Relaxed structures: Ia-3 Y2O3(110) on R-3m NaInS2(10-11)

2 cells of Y2O3(110) on 6 of NaInS2(10-11), with [1-11] along [2-31-1]; the film is strained by +0.4% and −4.4% in the plane and +1.9% along its normal. The learned potential PET-MAD placed the film on the substrate, for up to three pairs of terminations. DFT then relaxed up to 6 Å on each side of the interface, with the rest of the substrate held and the rest of the film rigid, and the same atoms of each slab alone.

The interface (36 In, 36 Na, 120 O, 72 S and 80 Y atoms), relaxed in r2SCAN+rVV10:
344
Lattice="-5.7114 -6.6571 0 11.4229 -13.3142 0 0 0 51.84" pbc="T T F"
Na 7.574 -16.336 6.771
Na -1.945 -9.679 6.771
Na 5.67 -9.679 6.771
S 1.884 -14.48 7.228
S 9.499 -14.48 7.228
S 5.744 -14.357 7.168
S -0.02 -7.823 7.228
S -3.775 -7.7 7.168
S 3.84 -7.7 7.168
In 5.697 -19.873 8.299
In 3.793 -13.216 8.299
In 0.026 -13.139 8.309
In 7.641 -13.139 8.309
In 1.889 -6.559 8.299
In -1.878 -6.482 8.309
S 5.691 -11.369 8.939
S -3.828 -4.712 8.939
S 3.787 -4.712 8.939
S 1.923 -11.428 8.983
S 9.538 -11.428 8.983
S 0.019 -4.771 8.983
Na 5.672 -16.032 9.676
Na 0.036 -9.396 9.688
Na 3.768 -9.374 9.676
Na 7.652 -9.396 9.688
Na -1.867 -2.739 9.688
Na 1.864 -2.717 9.676
S 3.827 -14.095 10.678
S 7.593 -14.085 10.675
S -1.926 -7.428 10.675
S 1.923 -7.438 10.678
S 5.689 -7.428 10.675
S 0.019 -0.78 10.678
In 1.902 -12.416 11.428
In 5.712 -12.404 11.449
In 9.518 -12.416 11.428
In -0.001 -5.759 11.428
In -3.807 -5.747 11.449
In 3.808 -5.747 11.449
S 5.711 -17.468 12.273
S 0 -10.81 12.273
S 3.808 -10.81 12.273
S 7.615 -10.81 12.273
S -1.904 -4.153 12.273
S 1.904 -4.153 12.273
Na 3.808 -15.492 13.057
Na 7.615 -15.492 13.057
Na -1.904 -8.835 13.057
Na 1.904 -8.835 13.057
Na 5.711 -8.835 13.057
Na 0 -2.178 13.057
S 1.904 -13.516 13.841
S 5.711 -13.516 13.841
S 9.519 -13.516 13.841
S -3.808 -6.859 13.841
S 0 -6.859 13.841
S 3.808 -6.859 13.841
In 5.711 -18.548 14.683
In 0 -11.891 14.683
In 3.808 -11.891 14.683
In 7.615 -11.891 14.683
In -1.904 -5.234 14.683
In 1.904 -5.234 14.683
S 3.808 -16.923 15.525
S 7.615 -16.923 15.525
S -1.904 -10.266 15.525
S 1.904 -10.266 15.525
S 5.711 -10.266 15.525
S 0 -3.609 15.525
Na 1.904 -14.947 16.309
Na 5.711 -14.947 16.309
Na 9.519 -14.947 16.309
Na -3.808 -8.29 16.309
Na 0 -8.29 16.309
Na 3.808 -8.29 16.309
S 5.711 -19.629 17.093
S 0 -12.972 17.093
S 3.808 -12.972 17.093
S 7.615 -12.972 17.093
S -1.904 -6.315 17.093
S 1.904 -6.315 17.093
In 1.904 -11.347 17.935
In 5.711 -11.347 17.935
In 9.519 -11.347 17.935
In -3.808 -4.69 17.935
In 0 -4.69 17.935
In 3.808 -4.69 17.935
S 5.711 -16.379 18.778
S 0 -9.722 18.778
S 3.808 -9.722 18.778
S 7.615 -9.722 18.778
S -1.904 -3.064 18.778
S 1.904 -3.064 18.778
Na 3.808 -14.403 19.561
Na 7.615 -14.403 19.561
Na -1.904 -7.746 19.561
Na 1.904 -7.746 19.561
Na 5.711 -7.746 19.561
Na 0 -1.089 19.561
S 1.904 -12.428 20.345
S 5.711 -12.427 20.345
S 9.519 -12.428 20.345
S -3.808 -5.77 20.345
S 0 -5.77 20.345
S 3.808 -5.77 20.345
In 5.703 -17.378 21.094
In 3.813 -10.836 21.145
In -0.048 -10.84 21.152
In 7.681 -10.761 21.193
In 1.877 -4.149 21.198
In -1.902 -4.198 21.292
S 1.846 -9.178 21.884
S 5.722 -9.175 21.86
S 3.856 -15.949 22.041
S -1.954 -9.14 22.002
S 7.584 -15.928 22.126
S -0.034 -2.463 22.056
Na 2.029 -13.876 22.762
Na 5.704 -13.812 22.759
Na 0.029 -7.264 22.833
Na 3.765 -7.259 22.768
Na 9.572 -13.689 23.21
Na -3.867 -7.136 23.294
S -0.009 -12.039 23.501
S 3.865 -11.866 23.571
S 1.921 -5.305 23.558
S -1.76 -5.308 23.753
S 7.682 -11.717 24.012
In 1.881 -10.345 24.11
In 5.702 -9.998 24.247
In -2.002 -10.313 24.269
In -0.054 -3.543 24.383
In 7.308 -16.459 24.689
S 5.834 -18.454 24.763
S 1.633 -15.022 25.125
S 3.637 -8.798 25.099
In 3.672 -16.707 25.236
S 5.417 -14.878 25.186
S -0.019 -9.232 25.334
S 9.428 -15.446 25.449
S 1.839 -2.457 25.598
Na -0.924 -6.942 25.975
Na 4.887 -6.578 26.176
Na 6.431 -12.511 26.333
O 3.497 -16.46 27.349
Y -4.58 -6.17 27.511
O 0.504 -6.036 27.518
O 5.878 -10.697 27.573
O -2.49 -6.95 27.622
O 4.105 -4.956 27.585
Y 3.919 -9.557 27.745
Y 7.202 -8.772 27.85
O 6.934 -14.606 27.91
Y 8.958 -14.037 27.911
Y 0.085 -10.289 27.938
O 10.431 -12.473 27.954
Y 1.945 -4.444 27.978
Y 4.778 -14.649 28.075
O 2.75 -13.689 28.139
O 1.854 -9.003 28.093
O 5.145 -7.868 28.117
O -3.579 -4.399 28.081
O -0.051 -3.381 28.143
Y -1.407 -5.045 28.158
Y 3.802 -17.643 29.311
Y 0.936 -7.401 29.313
O 0.694 -11.689 29.483
O -4.643 -7.106 29.537
O 9.312 -15.206 29.638
O 8.037 -12.599 29.581
O 3.905 -10.582 29.64
O -0.611 -9.095 29.566
Y 4.582 -6.301 29.609
Y 7.356 -16.272 29.661
Y 6.093 -11.395 29.718
Y -2.494 -7.861 29.672
O 2.41 -5.876 29.732
O 5.168 -15.983 29.78
O 4.939 -13.218 29.825
O 7.618 -9.698 29.837
O 2.192 -3.13 29.823
Y 2.776 -12.476 29.951
O -0.956 -6.204 29.95
Y 0.051 -2.385 30.032
O 5.047 -7.804 31.235
O 4.508 -18.441 31.341
Y 0.327 -10.265 31.331
O 1.649 -8.405 31.328
O -3.512 -4.445 31.259
Y 8.89 -13.653 31.367
O 7.225 -15.053 31.638
Y 5.042 -14.548 31.607
O 2.876 -13.987 31.58
O -1.282 -11.735 31.606
Y 3.659 -9.528 31.602
Y -4.894 -6.159 31.593
Y 2.25 -4.532 31.587
O 0.071 -3.985 31.588
O 2.238 -11.233 31.932
O 5.682 -10.625 31.862
Y 6.995 -8.779 31.852
O -2.893 -7.259 31.863
Y -1.564 -5.406 31.923
O -0.558 -1.22 31.964
Y 7.395 -16.616 33.242
Y 4.539 -6.63 33.242
O 8.293 -12.788 33.345
O -0.274 -9.46 33.345
O 5.205 -15.88 33.398
O 4.913 -13.1 33.365
O 2.349 -5.894 33.398
O 2.057 -3.114 33.365
Y 4.128 -17.771 33.491
Y 2.722 -12.726 33.522
Y 1.273 -7.786 33.491
Y -0.134 -2.74 33.522
O 6.324 -18.532 33.64
O 7.949 -9.894 33.605
O 3.468 -8.546 33.64
O -0.618 -6.565 33.605
O 0.901 -13.995 33.685
O -1.954 -4.009 33.685
Y 6.411 -11.573 33.767
Y -2.156 -8.244 33.767
O 2.154 -11.241 35.096
O -0.701 -1.255 35.096
O 7.411 -15.543 35.199
Y 5.299 -14.521 35.168
O 4.555 -5.558 35.199
Y 2.444 -4.536 35.168
O 5.556 -10.164 35.308
O -3.011 -6.835 35.308
Y 8.659 -13.689 35.416
Y 0.092 -10.36 35.416
Y 7.231 -8.694 35.413
Y -1.336 -5.365 35.413
O 3.196 -13.885 35.519
O 0.34 -3.899 35.519
O 9.907 -11.835 35.631
O 1.34 -8.507 35.631
O 6.596 -12.808 35.733
O -1.971 -9.479 35.733
Y 3.451 -9.526 35.66
Y -5.116 -6.198 35.66
Y 2.342 -12.477 37.062
O 7.85 -10.05 37.143
O -0.717 -6.722 37.143
Y -0.513 -2.491 37.062
O 5.283 -15.497 37.19
O 0.804 -14.154 37.224
O 2.427 -5.511 37.19
O -2.052 -4.168 37.224
Y 7.48 -16.263 37.338
Y 6.031 -11.318 37.305
Y -2.537 -7.99 37.305
Y 4.625 -6.277 37.338
O 6.401 -18.153 37.428
O 3.545 -8.167 37.428
O 9.027 -14.589 37.484
O 0.46 -11.261 37.484
O 3.838 -10.947 37.463
O -4.73 -7.618 37.463
Y 4.213 -17.412 37.584
Y 1.357 -7.426 37.584
O 6.48 -12.805 38.904
O -2.087 -9.476 38.904
Y 1.746 -15.295 38.954
O 3.076 -13.44 38.97
Y -1.109 -5.309 38.954
O 0.22 -3.454 38.97
Y 5.091 -14.519 39.229
O 10.043 -12.307 39.19
Y 3.66 -9.526 39.228
O 1.476 -8.979 39.19
Y -4.907 -6.197 39.228
Y 2.236 -4.534 39.229
O 5.845 -10.069 39.266
O -2.722 -6.741 39.266
O 7.105 -15.597 39.486
Y 8.435 -13.744 39.502
Y -0.132 -10.416 39.502
O 4.25 -5.612 39.486
O 3.701 -16.232 39.554
O 0.846 -6.246 39.554
Y 5.973 -11.644 40.874
Y -2.594 -8.316 40.874
O 6.332 -18.078 40.981
O 1.132 -14.441 40.957
O 3.77 -10.893 41.014
O 3.477 -8.092 40.981
O -4.797 -7.565 41.014
O -1.724 -4.455 40.957
Y 2.703 -12.782 41.094
Y -0.152 -2.796 41.094
Y 4.134 -17.717 41.154
O 9.379 -14.891 41.224
O 0.811 -11.562 41.224
Y 1.278 -7.731 41.154
O 4.904 -13.569 41.303
O 8.048 -12.344 41.308
O -0.519 -9.015 41.308
O 2.048 -3.584 41.303
Y 7.844 -16.552 41.358
Y 4.989 -6.566 41.358
O 3.558 -16.211 42.751
O 5.958 -10.521 42.789
Y 3.833 -9.518 42.78
O -2.609 -7.193 42.789
Y -4.734 -6.19 42.78
O 0.702 -6.226 42.751
O 6.996 -15.17 42.967
O 4.14 -5.184 42.967
Y 8.688 -13.672 43.127
O 10.322 -12.185 43.142
Y 0.121 -10.343 43.127
O 1.755 -8.857 43.142
Y 7.216 -8.671 43.06
Y -1.351 -5.342 43.06
O 2.751 -13.442 43.239
O -0.105 -3.456 43.239
Y 4.893 -14.503 43.414
O 5.143 -7.812 43.363
O -3.425 -4.483 43.363
Y 2.037 -4.517 43.414
Y 3.648 -17.391 44.628
O 7.85 -12.362 44.613
O -0.717 -9.033 44.613
Y 0.792 -7.405 44.628
Y 7.436 -16.313 44.77
O 9.243 -15.152 44.84
O 0.676 -11.824 44.84
O 3.832 -10.495 44.761
O -4.735 -7.167 44.761
Y 4.581 -6.328 44.77
Y 6.03 -11.237 44.856
Y -2.537 -7.908 44.856
O 5.351 -16.141 45.075
O 4.839 -13.095 45.07
Y 2.817 -12.297 45.053
O 7.506 -9.562 45.054
O -1.061 -6.233 45.054
O 2.495 -6.155 45.075
O 1.983 -3.109 45.07
Y -0.039 -2.311 45.053

The strained slab of Ia-3 Y2O3(110) alone (120 O and 80 Y atoms), relaxed in r2SCAN+rVV10:
200
Lattice="-5.7114 -6.6571 0 11.4229 -13.3142 0 0 0 30.72" pbc="T T F"
O 3.529 -16.188 6.588
O 0.673 -6.202 6.588
O 5.919 -10.535 6.669
O -2.648 -7.206 6.669
O 6.923 -14.869 6.778
Y 3.977 -9.533 6.782
Y -4.59 -6.205 6.782
O 4.067 -4.883 6.779
O 10.402 -12.399 6.889
O 1.835 -9.07 6.89
Y 8.686 -13.743 7
Y 0.119 -10.414 7
Y 7.269 -8.709 6.952
Y -1.298 -5.38 6.952
Y 4.815 -14.548 7.144
O 2.756 -13.521 7.122
Y 1.96 -4.563 7.144
O -0.1 -3.535 7.122
O 5.14 -7.866 7.223
O -3.427 -4.537 7.223
Y 3.829 -17.5 8.331
Y 0.974 -7.514 8.331
O 9.275 -15.035 8.576
O 7.996 -12.498 8.608
O 0.708 -11.706 8.576
O -0.571 -9.169 8.608
Y 7.434 -16.298 8.664
O 3.878 -10.501 8.666
O -4.689 -7.172 8.666
Y 4.578 -6.312 8.664
Y 6.074 -11.291 8.752
Y -2.493 -7.962 8.752
O 5.248 -15.93 8.854
O 4.972 -13.156 8.901
O 7.616 -9.619 8.919
O -0.951 -6.291 8.919
O 2.392 -5.944 8.854
O 2.116 -3.17 8.901
Y 2.799 -12.446 9.012
Y -0.056 -2.461 9.012
O 5.048 -7.793 10.321
O -3.519 -4.465 10.321
O 4.512 -18.425 10.383
Y 8.895 -13.618 10.411
Y 0.328 -10.289 10.411
O 1.657 -8.44 10.383
O 2.898 -13.978 10.628
O 0.043 -3.993 10.628
O 7.269 -15.055 10.678
Y 5.082 -14.533 10.664
O -1.298 -11.726 10.677
Y 3.666 -9.515 10.68
Y -4.901 -6.186 10.68
Y 2.227 -4.547 10.664
O 5.682 -10.605 10.917
Y 7 -8.753 10.93
O -2.885 -7.277 10.918
Y -1.567 -5.424 10.93
O 2.257 -11.233 10.992
O -0.598 -1.247 10.992
Y 7.395 -16.614 12.298
Y 4.539 -6.628 12.298
O 4.912 -13.097 12.421
O 8.293 -12.786 12.401
O -0.274 -9.457 12.401
O 2.057 -3.112 12.421
Y 4.128 -17.769 12.547
O 5.204 -15.878 12.454
Y 1.272 -7.784 12.547
O 2.349 -5.892 12.454
Y 2.721 -12.723 12.579
Y -0.134 -2.738 12.579
O 6.323 -18.529 12.696
O 0.901 -13.992 12.741
O 7.949 -9.892 12.661
O 3.468 -8.544 12.696
O -0.618 -6.563 12.661
O -1.955 -4.007 12.741
Y 6.41 -11.57 12.823
Y -2.157 -8.242 12.823
Y 5.299 -14.519 14.225
O 2.154 -11.239 14.152
Y 2.443 -4.533 14.225
O -0.702 -1.253 14.152
O 7.41 -15.541 14.255
O 4.555 -5.555 14.255
O 5.555 -10.161 14.364
O -3.012 -6.832 14.364
Y 8.659 -13.686 14.472
Y 0.091 -10.358 14.472
Y 7.231 -8.691 14.469
Y -1.336 -5.363 14.469
O 3.195 -13.882 14.575
O 0.34 -3.897 14.575
O 9.906 -11.833 14.687
Y 3.451 -9.524 14.716
O 1.339 -8.504 14.687
Y -5.117 -6.195 14.716
O 6.596 -12.805 14.789
O -1.971 -9.477 14.789
Y 2.342 -12.474 16.118
Y -0.514 -2.488 16.118
O 5.282 -15.495 16.246
O 7.849 -10.048 16.2
O -0.718 -6.719 16.2
O 2.427 -5.509 16.246
O 0.803 -14.151 16.28
O -2.052 -4.166 16.28
Y 7.48 -16.261 16.395
Y 6.03 -11.316 16.361
Y -2.537 -7.988 16.361
Y 4.624 -6.275 16.395
O 6.401 -18.15 16.485
O 9.026 -14.587 16.541
O 0.459 -11.258 16.541
O 3.837 -10.944 16.519
O 3.545 -8.165 16.485
O -4.73 -7.616 16.519
Y 4.213 -17.409 16.641
Y 1.357 -7.423 16.641
Y 1.746 -15.293 18.01
O 3.076 -13.437 18.026
O 6.48 -12.802 17.96
O -2.087 -9.474 17.96
Y -1.11 -5.307 18.01
O 0.22 -3.452 18.026
O 10.043 -12.305 18.246
O 1.475 -8.976 18.246
Y 5.091 -14.517 18.286
O 5.845 -10.067 18.322
Y 3.66 -9.524 18.285
O -2.723 -6.738 18.322
Y -4.907 -6.195 18.285
Y 2.235 -4.531 18.286
O 7.105 -15.595 18.543
O 4.249 -5.609 18.543
O 3.701 -16.229 18.611
Y 8.435 -13.742 18.558
Y -0.132 -10.413 18.558
O 0.845 -6.244 18.611
Y 5.972 -11.642 19.931
Y -2.595 -8.313 19.931
O 6.332 -18.075 20.037
O 1.132 -14.438 20.013
O 3.476 -8.09 20.037
O -1.724 -4.453 20.013
O 3.77 -10.891 20.07
O -4.797 -7.563 20.07
Y 4.134 -17.714 20.211
Y 2.703 -12.779 20.15
Y 1.278 -7.728 20.211
Y -0.153 -2.794 20.15
O 9.378 -14.888 20.281
O 0.811 -11.56 20.281
Y 7.844 -16.549 20.414
O 4.903 -13.567 20.36
O 8.047 -12.341 20.364
O -0.52 -9.013 20.364
Y 4.988 -6.563 20.414
O 2.047 -3.582 20.36
O 3.557 -16.209 21.808
O 5.958 -10.519 21.845
Y 3.833 -9.516 21.837
O -2.61 -7.19 21.845
Y -4.734 -6.188 21.837
O 0.702 -6.223 21.808
O 6.995 -15.168 22.023
O 4.139 -5.182 22.023
Y 7.215 -8.669 22.116
Y -1.352 -5.34 22.116
Y 8.688 -13.669 22.183
O 10.322 -12.183 22.198
Y 0.121 -10.341 22.183
O 1.755 -8.854 22.198
O 2.75 -13.44 22.295
O -0.106 -3.454 22.295
O 5.142 -7.809 22.419
O -3.425 -4.481 22.419
Y 4.892 -14.501 22.47
Y 2.036 -4.515 22.47
Y 3.648 -17.389 23.684
O 7.85 -12.359 23.669
O -0.717 -9.031 23.669
Y 0.792 -7.403 23.684
Y 7.436 -16.311 23.827
O 3.831 -10.493 23.817
O -4.736 -7.164 23.817
Y 4.58 -6.325 23.827
O 9.243 -15.15 23.896
O 0.676 -11.822 23.896
Y 6.03 -11.234 23.913
Y -2.537 -7.906 23.913
O 5.351 -16.139 24.131
O 4.838 -13.093 24.126
Y 2.816 -12.295 24.109
O 7.506 -9.559 24.11
O -1.061 -6.231 24.11
O 2.495 -6.153 24.131
O 1.983 -3.107 24.126
Y -0.04 -2.309 24.109

The interface (36 In, 36 Na, 120 O, 72 S and 80 Y atoms), relaxed in r2SCAN+rVV10:
344
Lattice="-5.7114 -6.6571 0 11.4229 -13.3142 0 0 0 51.84" pbc="T T F"
Na 7.574 -16.336 6.673
Na -1.945 -9.679 6.673
Na 5.67 -9.679 6.673
S 1.884 -14.48 7.13
S 9.499 -14.48 7.13
S 5.744 -14.357 7.069
S -0.02 -7.823 7.13
S -3.775 -7.7 7.069
S 3.84 -7.7 7.069
In 5.697 -19.873 8.201
In 3.793 -13.216 8.201
In 0.026 -13.139 8.211
In 7.641 -13.139 8.211
In 1.889 -6.559 8.201
In -1.878 -6.482 8.211
S 5.691 -11.369 8.841
S -3.828 -4.712 8.841
S 3.787 -4.712 8.841
S 1.923 -11.428 8.885
S 9.538 -11.428 8.885
S 0.019 -4.771 8.885
Na 5.672 -16.032 9.578
Na 0.036 -9.396 9.59
Na 3.768 -9.374 9.578
Na 7.652 -9.396 9.59
Na -1.867 -2.739 9.59
Na 1.864 -2.717 9.578
S 3.827 -14.095 10.58
S 7.593 -14.085 10.577
S -1.926 -7.428 10.577
S 1.923 -7.438 10.58
S 5.689 -7.428 10.577
S 0.019 -0.78 10.58
In 1.902 -12.416 11.33
In 9.518 -12.416 11.33
In -0.001 -5.759 11.33
In 5.712 -12.404 11.351
In -3.807 -5.747 11.351
In 3.808 -5.747 11.351
S 5.711 -17.468 12.175
S 0 -10.81 12.175
S 3.808 -10.81 12.175
S 7.615 -10.81 12.175
S -1.904 -4.153 12.175
S 1.904 -4.153 12.175
Na 3.808 -15.492 12.959
Na 7.615 -15.492 12.959
Na -1.904 -8.835 12.959
Na 1.904 -8.835 12.959
Na 5.711 -8.835 12.959
Na 0 -2.178 12.959
S 1.904 -13.516 13.743
S 5.711 -13.516 13.743
S 9.519 -13.516 13.743
S -3.808 -6.859 13.743
S 0 -6.859 13.743
S 3.808 -6.859 13.743
In 5.711 -18.548 14.585
In 0 -11.891 14.585
In 3.808 -11.891 14.585
In 7.615 -11.891 14.585
In -1.904 -5.234 14.585
In 1.904 -5.234 14.585
S 3.808 -16.923 15.427
S 7.615 -16.923 15.427
S -1.904 -10.266 15.427
S 1.904 -10.266 15.427
S 5.711 -10.266 15.427
S 0 -3.609 15.427
Na 1.904 -14.947 16.211
Na 5.711 -14.947 16.211
Na 9.519 -14.947 16.211
Na -3.808 -8.29 16.211
Na 0 -8.29 16.211
Na 3.808 -8.29 16.211
S 5.711 -19.629 16.995
S 0 -12.972 16.995
S 3.808 -12.972 16.995
S 7.615 -12.972 16.995
S -1.904 -6.315 16.995
S 1.904 -6.315 16.995
In 1.904 -11.347 17.837
In 5.711 -11.347 17.837
In 9.519 -11.347 17.837
In -3.808 -4.69 17.837
In 0 -4.69 17.837
In 3.808 -4.69 17.837
S 5.711 -16.379 18.68
S 0 -9.722 18.68
S 3.808 -9.722 18.68
S 7.615 -9.722 18.68
S -1.904 -3.064 18.68
S 1.904 -3.064 18.68
Na 3.808 -14.403 19.463
Na 7.615 -14.403 19.463
Na -1.904 -7.746 19.463
Na 1.904 -7.746 19.463
Na 5.711 -7.746 19.463
Na 0 -1.089 19.463
S 1.904 -12.428 20.247
S 5.711 -12.427 20.247
S 9.519 -12.428 20.247
S -3.808 -5.77 20.247
S 0 -5.77 20.247
S 3.808 -5.77 20.247
In -0.002 -10.709 20.988
In 1.948 -4.072 20.969
In 5.683 -17.468 21.075
In 7.589 -10.813 21.072
In -1.913 -4.161 21.11
In 3.775 -10.832 21.196
S 7.6 -15.778 21.78
S 3.779 -15.831 21.909
S 5.731 -9.108 21.876
S 0.049 -2.625 21.916
S -1.923 -9.417 22.03
S 1.791 -9.28 22.042
Na 9.647 -13.864 22.711
Na -3.677 -7.243 22.715
Na -0.073 -7.162 22.737
Na 5.662 -13.895 22.782
Na 3.836 -6.642 23.198
Na 1.891 -13.818 23.36
S 7.685 -12.022 23.403
S 5.809 -18.541 23.521
S 3.919 -11.945 23.573
S -1.908 -5.14 23.601
In 7.591 -16.678 24.116
In 5.646 -10.25 24.107
In 3.848 -17.006 24.19
In 0.069 -3.522 24.382
In 1.552 -9.79 24.701
S 1.972 -5.204 24.809
S 0.186 -11.862 24.893
S 3.675 -8.646 25.03
S 9.445 -15.292 25.06
S -4.07 -8.38 25.099
S -0.356 -8.242 25.132
S 5.661 -15.508 25.275
In -2.079 -10 25.415
S 7.632 -9.267 25.386
Na 7.537 -13.376 25.826
Na -3.577 -5.854 26.16
Na 5.601 -8.506 26.615
O -2.068 -9.669 27.531
O 6.499 -12.685 27.623
Y 1.006 -12.34 27.618
O 9.658 -11.366 27.563
O 7.866 -17.353 27.657
O 2.457 -10.727 27.743
Y -1.861 -2.592 27.714
Y 5.724 -16.865 27.823
O 1.141 -7.956 27.815
Y 2.925 -6.888 27.802
Y 4.342 -11.932 27.858
Y 1.438 -2.063 27.864
O 2.726 -13.506 28.034
O 5.458 -10.109 28.039
Y -0.95 -7.573 28.045
O 5.089 -7.068 28.04
O -3.071 -6.934 27.992
O -0.103 -3.725 27.969
O -0.403 -0.937 27.954
Y 7.589 -10.787 28.085
O 5.311 -15.386 29.308
Y 10.064 -12.914 29.321
Y 1.54 -9.534 29.347
O 2.471 -5.448 29.319
O 8.659 -14.808 29.396
O 0.215 -11.386 29.436
Y 6.706 -13.666 29.648
O -1.098 -5.952 29.627
Y -3.28 -5.439 29.584
O 5.96 -18.111 29.66
Y -1.835 -10.421 29.662
O 7.505 -9.23 29.668
Y 5.326 -8.655 29.688
O 3.157 -8.115 29.703
Y 3.358 -14.432 29.945
O 4.717 -12.589 29.938
O -0.541 -8.662 29.945
Y 0.515 -4.54 29.95
O 8.084 -11.959 29.963
O 1.881 -2.699 29.967
Y 5.849 -16.584 31.312
Y 2.998 -6.605 31.329
O 10.633 -13.739 31.391
O 2.106 -10.384 31.419
O 5.476 -10.097 31.447
O -3.124 -6.784 31.415
O -3.396 -4.013 31.428
O 5.188 -7.303 31.506
Y 9.095 -15.427 31.556
Y 0.56 -12.073 31.559
Y 7.666 -10.479 31.596
Y -0.935 -7.172 31.578
O 6.899 -14.664 31.699
O 2.437 -13.299 31.679
O -1.657 -11.345 31.703
O -0.437 -3.341 31.662
O 3.781 -15.871 31.761
Y 3.972 -11.618 31.838
O 0.907 -5.92 31.759
Y 1.098 -1.662 31.815
O 8.226 -11.973 33.158
Y 5.081 -8.692 33.23
O -0.342 -8.644 33.158
Y -3.487 -5.364 33.23
O 5.825 -17.656 33.261
O 2.969 -7.67 33.261
O 4.824 -13.05 33.37
O 1.968 -3.065 33.37
Y 3.148 -14.52 33.475
Y 10.288 -12.854 33.478
Y 1.721 -9.525 33.478
Y 0.293 -4.534 33.475
O 7.184 -9.329 33.581
O -1.383 -6 33.581
O 9.04 -14.707 33.693
Y 6.929 -13.688 33.722
O 0.473 -11.378 33.693
Y -1.638 -10.359 33.722
O 3.784 -10.406 33.795
O -4.783 -7.077 33.795
Y 8.037 -10.737 35.124
Y -0.53 -7.409 35.124
O 2.53 -13.163 35.205
O -0.326 -3.178 35.205
O 3.865 -15.717 35.286
O 5.097 -7.717 35.252
O 1.009 -5.731 35.286
O -3.47 -4.388 35.252
Y 5.755 -16.936 35.4
Y 4.349 -11.895 35.367
Y 2.899 -6.951 35.4
Y 1.494 -1.91 35.367
O 6.835 -15.046 35.49
O 6.542 -12.267 35.525
O 9.92 -11.953 35.546
O -2.025 -8.938 35.525
O 1.353 -8.624 35.546
O 3.979 -5.061 35.49
Y 9.023 -15.788 35.646
Y 0.455 -12.459 35.646
Y 2.922 -14.576 37.016
O 3.9 -10.409 36.966
O 7.304 -9.774 37.032
O -4.667 -7.081 36.966
O -1.263 -6.445 37.032
Y 0.067 -4.59 37.016
O 8.904 -14.235 37.252
Y 6.72 -13.688 37.29
O 4.535 -13.144 37.328
O 0.337 -10.906 37.252
Y -1.848 -10.359 37.29
Y 5.288 -8.694 37.291
Y -3.279 -5.366 37.291
O 1.679 -3.159 37.328
O 6.13 -17.602 37.548
O 3.275 -7.617 37.548
O 0.967 -13.639 37.616
Y 10.512 -12.798 37.564
Y 1.945 -9.47 37.564
O -1.889 -3.654 37.616
Y 4.413 -11.591 38.932
Y -4.154 -8.262 38.932
O 3.515 -15.418 39.035
O 0.659 -5.433 39.035
O 6.895 -15.107 39.056
O 6.603 -12.326 39.088
O -1.964 -8.998 39.088
O 4.039 -5.121 39.056
Y 9.086 -15.481 39.213
Y 0.519 -12.152 39.213
Y 7.679 -10.435 39.181
Y -0.888 -7.106 39.181
O 9.57 -11.655 39.295
O 5.484 -9.675 39.331
O 1.003 -8.327 39.295
O -3.083 -6.346 39.331
O 2.339 -10.883 39.375
O -0.516 -0.897 39.375
Y 5.397 -16.634 39.457
Y 2.541 -6.648 39.457
O 1.077 -13.646 40.773
O -1.778 -3.66 40.773
Y 6.503 -13.68 40.867
O 4.396 -12.662 40.89
Y -2.064 -10.352 40.867
O 1.54 -2.676 40.89
O 6.253 -18.044 41.002
O 3.397 -8.058 41.002
Y 3.152 -14.529 41.092
Y 10.282 -12.842 41.095
Y 1.715 -9.514 41.095
Y 0.297 -4.543 41.092
O 8.607 -14.313 41.191
O 0.039 -10.985 41.191
O 7.615 -9.726 41.344
Y 5.509 -8.696 41.317
O -0.952 -6.398 41.344
Y -3.058 -5.367 41.317
O 5.216 -15.414 41.435
O 2.36 -5.429 41.435
Y 0.875 -12.361 42.751
Y -1.981 -2.375 42.751
O 6.52 -12.669 42.88
O 9.659 -11.502 42.862
O 2.424 -10.729 42.869
O -2.047 -9.34 42.88
O 1.092 -8.174 42.862
O -0.432 -0.743 42.869
Y 4.316 -11.916 43.041
Y 1.46 -1.93 43.041
O 7.961 -17.267 43.141
Y 5.755 -16.898 43.08
O 2.778 -13.625 43.142
O 5.425 -10.024 43.148
O 5.106 -7.281 43.141
Y 2.899 -6.912 43.08
O -3.142 -6.696 43.148
O -0.078 -3.639 43.142
Y 7.612 -10.736 43.432
Y -0.955 -7.407 43.432
O 5.241 -15.367 44.545
O 2.385 -5.381 44.545
O 8.66 -14.722 44.552
Y 9.972 -12.888 44.592
O 0.093 -11.394 44.552
Y 1.405 -9.559 44.592
Y 6.717 -13.642 44.816
Y -1.85 -10.313 44.816
Y 5.266 -8.646 44.757
Y -3.301 -5.318 44.757
O 6.029 -18.377 44.959
Y 3.434 -14.427 45.027
O 7.396 -9.054 44.997
O 3.174 -8.391 44.959
O -1.171 -5.726 44.997
Y 0.579 -4.441 45.027
O 4.645 -12.635 45.123
O 1.789 -2.649 45.123
O 8.091 -12.016 45.166
O -0.477 -8.687 45.166
